Relaxed structures: P42/mnm RuO2(100) on I4/m Nb5Te4(110)

6 cells of RuO2(100) on 3 of Nb5Te4(110), with [001] along [1-13]; the film is strained by +1.6% and −4.7% in the plane and +2.1% along its normal. The learned potential PET-MAD placed the film on the substrate, for up to three pairs of terminations. DFT then relaxed up to 6 Å on each side of the interface, with the rest of the substrate held and the rest of the film rigid, and the same atoms of each slab alone.

The interface (30 Nb, 72 O, 36 Ru and 24 Te atoms), relaxed in r2SCAN+rVV10:
162
Lattice="5.527 7.309 0 -5.527 7.309 0 0 0 40.96" pbc="T T F"
Te -3.685 8.968 6.78
Te 0 8.968 6.78
Te 3.685 8.968 6.78
Te -0.001 4.812 7.543
Nb -1.844 6.927 7.478
Nb 1.84 6.927 7.478
Te -1.843 12.121 7.543
Te 1.841 12.121 7.543
Nb -0.002 14.236 7.478
Nb 0 2.356 8.9
Nb -1.843 9.665 8.9
Nb 1.842 9.665 8.9
Nb -3.685 7.412 9.421
Nb 0 7.412 9.421
Nb 3.685 7.412 9.421
Nb -1.841 5.101 9.756
Nb 1.843 5.101 9.756
Nb 0.001 12.41 9.756
Te -1.842 2.594 11.058
Te 1.842 2.594 11.058
Te 0 9.903 11.058
Nb 0 0.502 11.563
Nb -1.842 7.811 11.563
Nb 1.842 7.811 11.563
Te -3.685 5.667 11.844
Te 0 5.667 11.844
Te 3.685 5.667 11.844
Te 0 1.642 14.094
Te -1.842 8.95 14.094
Te 1.842 8.95 14.094
Nb -3.685 6.807 14.375
Nb 0 6.807 14.375
Nb 3.685 6.807 14.375
Te -0.021 12.049 14.914
Te -1.874 4.779 15.044
Te 1.884 4.77 14.97
Nb 3.72 9.54 16.142
Nb -3.692 9.555 16.134
Nb 0.001 9.572 16.127
Nb 0.013 14.577 16.53
Nb -1.898 7.304 16.551
Nb 1.882 7.287 16.588
Nb 0.1 5.061 17.084
Nb 1.618 12.311 17.141
Nb -1.739 12.307 17.16
Te 1.811 9.7 18.25
Te 0.057 2.607 18.297
Te -1.769 9.671 18.269
Nb -3.851 7.723 18.84
Nb 3.909 7.745 18.776
Te -1.91 5.69 18.907
Te 1.865 5.79 19.138
Te -0.022 12.835 19.497
Nb -0.483 7.942 20.502
O 3.881 8.304 20.513
O -3.702 8.18 20.744
O -1.724 10.688 20.88
O -2.118 3.572 21.093
O 1.168 8.704 21.11
O -0.563 6.157 21.239
Ru -2.092 8.989 21.79
Ru -4.28 6.703 22.005
Ru 1.2 6.771 22.015
Ru 3.05 9.189 21.982
Ru -0.564 11.655 22.003
Ru -0.706 4.32 22.102
O -0.812 2.517 22.808
O 1.042 4.966 22.787
O 2.865 7.414 22.815
O 1.105 12.282 22.841
O -2.616 7.394 22.864
O -0.739 9.899 22.919
O 1.926 2.548 23.313
O -5.423 7.425 23.313
O -1.738 12.312 23.33
O 2.01 9.867 23.435
O -1.714 4.979 23.498
O 0.138 7.447 23.457
Ru 0.36 1.841 24.208
Ru 2.184 4.238 24.212
Ru 4 6.729 24.208
Ru -1.52 6.741 24.299
Ru 0.365 9.184 24.301
Ru 2.196 11.58 24.325
O 0.532 3.587 25.107
O 2.377 6.011 25.112
O 4.217 8.451 25.121
O -3.152 6.037 25.157
O -1.303 8.476 25.157
O 0.536 10.914 25.163
O -4.074 8.467 25.648
O -0.393 13.339 25.637
O -2.224 3.583 25.707
O -0.378 6.034 25.676
O 1.461 8.453 25.682
O -2.237 10.899 25.651
Ru -0.581 4.287 26.545
Ru -4.292 6.738 26.543
Ru 1.262 6.718 26.537
Ru -2.444 9.173 26.547
Ru -0.607 11.614 26.546
Ru 3.106 9.151 26.551
O -0.798 2.561 27.427
O 1.044 4.997 27.427
O -2.64 7.433 27.427
O 2.887 7.433 27.427
O -0.798 9.87 27.427
O 1.044 12.306 27.427
O -1.723 4.994 27.931
O -5.407 7.43 27.931
O 0.12 7.431 27.931
O -3.565 9.867 27.931
O 1.962 9.867 27.931
O -1.723 12.303 27.931
Ru 0.341 1.854 28.82
Ru 2.183 4.29 28.82
Ru -1.501 6.726 28.82
Ru 4.026 6.726 28.82
Ru 0.341 9.163 28.82
Ru 2.183 11.599 28.82
O 0.549 3.587 29.689
O -3.136 6.023 29.689
O 2.391 6.023 29.689
O -1.294 8.459 29.689
O 4.233 8.459 29.689
O 0.549 10.896 29.689
O -2.214 3.586 30.235
O -0.372 6.022 30.235
O -4.057 8.459 30.235
O 1.47 8.459 30.235
O -2.214 10.895 30.235
O -0.372 13.332 30.235
Ru -0.573 4.282 31.109
Ru -4.257 6.718 31.109
Ru 1.27 6.718 31.109
Ru -2.415 9.154 31.109
Ru 3.112 9.154 31.109
Ru -0.573 11.591 31.109
O -0.769 2.542 31.976
O 1.073 4.978 31.976
O -2.611 7.415 31.976
O 2.916 7.415 31.976
O -0.769 9.851 31.976
O 1.073 12.287 31.976
O -1.669 4.968 32.556
O -5.353 7.405 32.556
O 0.174 7.405 32.556
O -3.511 9.841 32.556
O 2.016 9.841 32.556
O -1.669 12.277 32.556
Ru 0.286 1.893 33.392
Ru 2.129 4.33 33.392
Ru -1.556 6.766 33.392
Ru 3.971 6.766 33.392
Ru 0.286 9.202 33.392
Ru 2.129 11.639 33.392
O 0.734 3.465 34.332
O -2.951 5.902 34.332
O 2.576 5.902 34.332
O -1.108 8.338 34.332
O 4.418 8.338 34.332
O 0.734 10.774 34.332

The strained slab of P42/mnm RuO2(100) alone (72 O and 36 Ru atoms), relaxed in r2SCAN+rVV10:
108
Lattice="5.527 7.309 0 -5.527 7.309 0 0 0 26.88" pbc="T T F"
O -2.012 3.534 6.772
O -0.17 5.97 6.773
O -3.854 8.407 6.773
O 1.673 8.407 6.772
O -2.012 10.843 6.772
O -0.17 13.279 6.773
Ru -0.654 4.429 7.732
Ru -4.339 6.865 7.732
Ru 1.189 6.866 7.732
Ru -2.496 9.302 7.732
Ru 3.031 9.302 7.732
Ru -0.654 11.738 7.732
O -0.752 2.639 8.572
O 1.091 5.075 8.571
O -2.594 7.512 8.572
O 2.933 7.512 8.572
O -0.752 9.948 8.572
O 1.09 12.384 8.572
O 0.135 0.206 9.155
O 1.977 2.642 9.155
O -1.707 5.078 9.155
O 3.82 5.078 9.155
O 0.135 7.515 9.155
O 1.977 9.951 9.155
Ru 0.328 1.948 10.018
Ru 2.171 4.384 10.018
Ru -1.514 6.82 10.018
Ru 4.013 6.82 10.018
Ru 0.328 9.257 10.018
Ru 2.171 11.693 10.018
O 0.517 3.695 10.884
O -3.168 6.131 10.884
O 2.359 6.131 10.884
O -1.326 8.567 10.884
O 4.201 8.568 10.884
O 0.517 11.004 10.884
O -2.247 3.697 11.433
O -0.405 6.133 11.433
O -4.09 8.569 11.433
O 1.437 8.569 11.433
O -2.247 11.006 11.433
O -0.405 13.442 11.433
Ru -0.611 4.398 12.306
Ru -4.296 6.834 12.306
Ru 1.231 6.834 12.306
Ru -2.453 9.271 12.306
Ru 3.074 9.271 12.306
Ru -0.611 11.707 12.306
O -0.814 2.663 13.186
O 1.029 5.099 13.186
O -2.656 7.536 13.186
O 2.871 7.536 13.186
O -0.814 9.972 13.186
O 1.028 12.408 13.186
O 0.104 0.224 13.69
O 1.946 2.66 13.69
O -1.739 5.097 13.69
O 3.788 5.097 13.69
O 0.104 7.533 13.69
O 1.946 9.969 13.69
Ru 0.325 1.956 14.58
Ru 2.167 4.392 14.58
Ru -1.517 6.829 14.58
Ru 4.01 6.829 14.58
Ru 0.325 9.265 14.58
Ru 2.167 11.701 14.58
O 0.533 3.689 15.448
O -3.152 6.125 15.448
O 2.375 6.125 15.448
O -1.31 8.562 15.448
O 4.217 8.562 15.448
O 0.533 10.998 15.448
O -2.23 3.689 15.995
O -0.388 6.125 15.995
O -4.073 8.561 15.995
O 1.454 8.561 15.995
O -2.23 10.998 15.995
O -0.388 13.434 15.995
Ru -0.588 4.384 16.868
Ru -4.273 6.821 16.868
Ru 1.254 6.821 16.868
Ru -2.431 9.257 16.868
Ru 3.096 9.257 16.868
Ru -0.588 11.693 16.868
O -0.785 2.644 17.736
O 1.057 5.081 17.736
O -2.627 7.517 17.736
O 2.9 7.517 17.736
O -0.785 9.954 17.736
O 1.057 12.39 17.736
O -1.685 5.071 18.315
O -5.369 7.507 18.315
O 0.158 7.507 18.315
O -3.527 9.943 18.315
O 2 9.943 18.315
O -1.685 12.38 18.315
Ru 0.271 1.996 19.151
Ru 2.113 4.432 19.151
Ru -1.572 6.869 19.151
Ru 3.955 6.869 19.151
Ru 0.271 9.305 19.151
Ru 2.113 11.741 19.151
O 0.718 3.568 20.091
O -2.967 6.004 20.091
O 2.56 6.004 20.091
O -1.124 8.44 20.091
O 4.403 8.44 20.091
O 0.718 10.877 20.091
